Relaxed structures: R-3m TlBiTe2(11-20) on Fd-3m Si(110)

2 cells of TlBiTe2(11-20) on 6 of Si(110), with [2-201] along [1-1-1]; the film is strained by +3.8% and −1.6% in the plane and −0.3% along its normal. The learned potential PET-MAD placed the film on the substrate, for up to three pairs of terminations. DFT then relaxed up to 6 Å on each side of the interface, with the rest of the substrate held and the rest of the film rigid, and the same atoms of each slab alone.

The interface (20 Bi, 12 H, 144 Si, 40 Te and 20 Tl atoms), relaxed in r2SCAN+rVV10:
236
Lattice="7.6806 5.431 0 -7.6806 10.862 0 0 0 60.48" pbc="T T F"
H 0.008 2.223 7.736
H -1.909 4.58 7.736
H 1.932 4.58 7.736
H 5.772 4.58 7.736
H -3.832 7.654 7.736
H 0.008 7.654 7.736
H 3.848 7.654 7.736
H -5.749 10.012 7.736
H -1.909 10.011 7.736
H 1.932 10.011 7.736
H -3.832 13.085 7.736
H 0.008 13.085 7.736
Si 0.008 1.355 8.953
Si -1.913 5.451 8.952
Si 1.927 5.451 8.952
Si 5.768 5.451 8.952
Si -3.832 6.786 8.953
Si 0.008 6.786 8.953
Si 3.849 6.786 8.953
Si -5.753 10.882 8.952
Si -1.913 10.882 8.952
Si 1.928 10.882 8.952
Si -3.832 12.217 8.953
Si 0.008 12.217 8.953
Si 0.006 2.723 10.852
Si 3.846 2.723 10.852
Si -1.913 4.077 10.851
Si 1.927 4.077 10.851
Si 5.767 4.077 10.851
Si -3.834 8.154 10.852
Si 0.006 8.154 10.852
Si 3.846 8.154 10.852
Si -5.754 9.508 10.851
Si -1.914 9.508 10.851
Si 1.927 9.508 10.851
Si 0.006 13.585 10.852
Si 0.004 1.359 12.765
Si -1.918 5.435 12.766
Si 1.922 5.435 12.766
Si 5.763 5.435 12.766
Si -3.836 6.79 12.765
Si 0.004 6.79 12.765
Si 3.844 6.79 12.765
Si -5.758 10.866 12.766
Si -1.918 10.866 12.766
Si 1.922 10.866 12.766
Si -3.836 12.221 12.765
Si 0.004 12.221 12.765
Si 0 2.716 14.679
Si 3.84 2.716 14.679
Si -1.92 4.073 14.679
Si 1.92 4.073 14.679
Si 5.76 4.073 14.679
Si -3.84 8.147 14.679
Si 0 8.146 14.679
Si 3.84 8.146 14.679
Si -5.76 9.504 14.679
Si -1.92 9.504 14.679
Si 1.92 9.504 14.679
Si 0 13.578 14.679
Si 0 1.358 16.599
Si -1.92 5.431 16.599
Si 1.92 5.431 16.599
Si 5.76 5.431 16.599
Si -3.84 6.789 16.599
Si 0 6.789 16.599
Si 3.84 6.789 16.599
Si -5.76 10.862 16.599
Si -1.92 10.862 16.599
Si 1.92 10.862 16.599
Si -3.84 12.22 16.599
Si 0 12.22 16.599
Si 0 2.716 18.52
Si 3.84 2.715 18.52
Si -1.92 4.073 18.52
Si 1.92 4.073 18.52
Si 5.76 4.073 18.52
Si -3.84 8.147 18.52
Si 0 8.146 18.52
Si 3.84 8.146 18.52
Si -5.76 9.504 18.52
Si -1.92 9.504 18.52
Si 1.92 9.504 18.52
Si 0 13.578 18.52
Si 0 1.358 20.44
Si -1.92 5.431 20.44
Si 1.92 5.431 20.44
Si 5.76 5.431 20.44
Si -3.84 6.789 20.44
Si 0 6.789 20.44
Si 3.84 6.789 20.44
Si -5.76 10.862 20.44
Si -1.92 10.862 20.44
Si 1.92 10.862 20.44
Si -3.84 12.22 20.44
Si 0 12.22 20.44
Si 0 2.716 22.36
Si 3.84 2.715 22.36
Si -1.92 4.073 22.36
Si 1.92 4.073 22.36
Si 5.76 4.073 22.36
Si -3.84 8.147 22.36
Si 0 8.146 22.36
Si 3.84 8.146 22.36
Si -5.76 9.504 22.36
Si -1.92 9.504 22.36
Si 1.92 9.504 22.36
Si 0 13.578 22.36
Si 0 1.358 24.28
Si -1.92 5.431 24.28
Si 1.92 5.431 24.28
Si 5.76 5.431 24.28
Si -3.84 6.789 24.28
Si 0 6.789 24.28
Si 3.84 6.789 24.28
Si -5.76 10.862 24.28
Si -1.92 10.862 24.28
Si 1.92 10.862 24.28
Si -3.84 12.22 24.28
Si 0 12.22 24.28
Si 0 2.724 26.178
Si 3.841 2.742 26.173
Si -1.924 4.06 26.178
Si 1.919 4.1 26.248
Si 0.001 8.147 26.198
Si -3.842 8.156 26.178
Si -5.762 9.499 26.183
Si -1.915 9.521 26.233
Si 1.917 9.473 26.17
Si -0.005 13.56 26.239
Si -1.922 14.93 26.195
Si 3.839 8.112 26.253
Si -0.033 1.326 28.046
Si -1.893 5.462 28.044
Si -3.879 6.727 28.025
Si -5.728 10.922 28.038
Si 5.748 5.367 28.147
Si 0.018 6.836 28.144
Si 1.902 10.784 28.09
Si -3.826 12.293 28.096
Si 1.903 5.427 28.243
Si 3.855 6.771 28.243
Si -1.948 10.881 28.192
Si 0.03 12.201 28.204
Si -0.092 2.605 29.982
Si -1.847 4.182 29.979
Si -3.978 7.974 29.979
Si -2.017 9.292 29.963
Si -5.616 9.675 29.996
Si 0.108 13.771 30.003
Si 1.851 3.899 30.09
Si -0.022 8.123 30.139
Si 3.898 8.309 30.078
Si 1.909 9.545 30.092
Si -3.835 13.533 30.099
Si -1.895 14.945 30.15
Tl -1.02 6.14 31.698
Tl 6.7 6.105 31.669
Bi 2.925 11.405 31.895
Bi -4.782 11.661 31.923
Te -2.364 10.093 32.356
Te 0.572 13.048 32.425
Te 1.458 4.712 32.486
Te 4.291 7.601 32.507
Te 0.462 0.596 34.266
Te -2.396 6.135 34.391
Bi -0.832 3.343 34.525
Te 1.203 9.021 34.48
Te -2.824 13.809 34.489
Tl -4.584 8.74 34.566
Bi -0.738 11.376 34.755
Tl 3.278 5.75 34.868
Tl -0.631 7.348 36.706
Tl -0.943 15.504 36.726
Te 1.033 4.336 36.755
Te 4.988 7.732 36.804
Bi 2.891 10.07 36.75
Te 1.045 12.702 36.834
Bi -4.445 12.83 36.794
Te -2.665 10.211 36.86
Bi -0.822 3.323 39.075
Te -2.787 5.86 39.075
Tl 3.018 6.039 39.074
Tl -4.662 8.754 39.074
Te 1.147 8.934 39.075
Bi -0.821 11.47 39.075
Te -6.534 11.65 39.075
Te -2.787 14.006 39.075
Te 1.054 4.502 41.334
Tl -0.822 7.397 41.333
Te 4.987 7.576 41.334
Bi 3.019 10.112 41.334
Te -2.694 10.292 41.334
Te 1.054 12.649 41.334
Bi -4.662 12.828 41.334
Tl -0.822 15.543 41.333
Bi -0.822 3.323 43.593
Te -2.787 5.86 43.593
Tl 3.018 6.039 43.593
Tl -4.662 8.754 43.593
Te 1.147 8.934 43.593
Bi -0.821 11.47 43.593
Te -6.534 11.65 43.593
Te -2.787 14.006 43.593
Te 1.054 4.502 45.853
Tl -0.822 7.397 45.852
Te 4.987 7.576 45.853
Bi 3.019 10.112 45.852
Te -2.694 10.292 45.853
Te 1.054 12.649 45.853
Bi -4.662 12.828 45.852
Tl -0.822 15.543 45.852
Bi -0.822 3.323 48.112
Te -2.787 5.86 48.112
Tl 3.018 6.039 48.111
Tl -4.662 8.754 48.111
Te 1.147 8.934 48.112
Bi -0.821 11.47 48.112
Te -6.534 11.65 48.112
Te -2.787 14.006 48.112
Te 1.089 4.554 50.447
Te 1.089 12.701 50.447
Tl -0.841 7.39 50.47
Te 4.939 7.575 50.472
Te -2.742 10.29 50.472
Tl -0.841 15.537 50.47
Bi 3.085 10.159 50.595
Bi -4.595 12.875 50.595
Bi -0.69 3.186 52.355
Bi -0.69 11.333 52.355
Te 1.106 0.847 52.641
Te -2.784 5.912 52.639
Te 1.106 8.994 52.641
Te -2.784 14.058 52.639
Tl 3.14 5.867 52.799
Tl -4.54 8.582 52.799

The strained slab of R-3m TlBiTe2(11-20) alone (20 Bi, 40 Te and 20 Tl atoms), relaxed in r2SCAN+rVV10:
80
Lattice="7.6806 5.431 0 -7.6806 10.862 0 0 0 33.6" pbc="T T F"
Tl -0.673 7.199 6.543
Tl -0.674 15.346 6.544
Te 1.089 4.508 6.603
Te 4.963 7.627 6.609
Te -2.716 10.34 6.612
Te 1.091 12.652 6.606
Bi 3.179 9.968 6.948
Bi -4.499 12.679 6.948
Bi -0.705 3.336 8.633
Bi -0.703 11.482 8.638
Tl 3.041 5.983 8.784
Tl -4.639 8.699 8.787
Te 1.149 8.899 8.828
Te -6.532 11.615 8.827
Te -2.705 5.856 8.857
Te -2.706 14.003 8.857
Te 1.06 4.484 11.154
Tl -0.752 7.341 11.2
Te 4.998 7.573 11.168
Te -2.682 10.289 11.168
Te 1.059 12.632 11.154
Tl -0.748 15.482 11.199
Bi 3.09 10.034 11.25
Bi -4.595 12.753 11.25
Bi -0.796 3.301 13.37
Te -2.761 5.838 13.37
Tl 3.044 6.017 13.37
Tl -4.637 8.732 13.37
Te 1.172 8.912 13.37
Bi -0.796 11.448 13.37
Te -6.508 11.628 13.37
Te -2.761 13.984 13.37
Te 1.079 4.48 15.63
Tl -0.796 7.375 15.629
Te 5.013 7.554 15.63
Bi 3.044 10.09 15.629
Te -2.668 10.27 15.63
Te 1.079 12.627 15.63
Bi -4.636 12.806 15.629
Tl -0.796 15.521 15.629
Bi -0.796 3.301 17.889
Te -2.761 5.838 17.889
Tl 3.044 6.017 17.888
Tl -4.637 8.732 17.888
Te 1.172 8.912 17.889
Bi -0.796 11.448 17.889
Te -6.508 11.628 17.889
Te -2.761 13.984 17.889
Te 1.079 4.48 20.148
Tl -0.796 7.375 20.147
Te 5.013 7.554 20.148
Bi 3.044 10.09 20.148
Te -2.668 10.27 20.148
Te 1.079 12.627 20.148
Bi -4.636 12.806 20.148
Tl -0.796 15.521 20.147
Bi -0.796 3.301 22.407
Te -2.761 5.838 22.407
Tl 3.044 6.017 22.407
Tl -4.637 8.732 22.407
Te 1.172 8.912 22.407
Bi -0.796 11.448 22.407
Te -6.508 11.628 22.407
Te -2.761 13.984 22.407
Te 1.114 4.532 24.742
Te 1.114 12.679 24.742
Tl -0.815 7.368 24.766
Te 4.964 7.553 24.768
Te -2.716 10.268 24.768
Tl -0.815 15.515 24.766
Bi 3.111 10.137 24.891
Bi -4.57 12.853 24.891
Bi -0.665 3.164 26.65
Bi -0.664 11.311 26.65
Te 1.132 0.825 26.936
Te -2.758 5.89 26.934
Te 1.132 8.972 26.936
Te -2.758 14.036 26.934
Tl 3.166 5.845 27.094
Tl -4.515 8.56 27.094
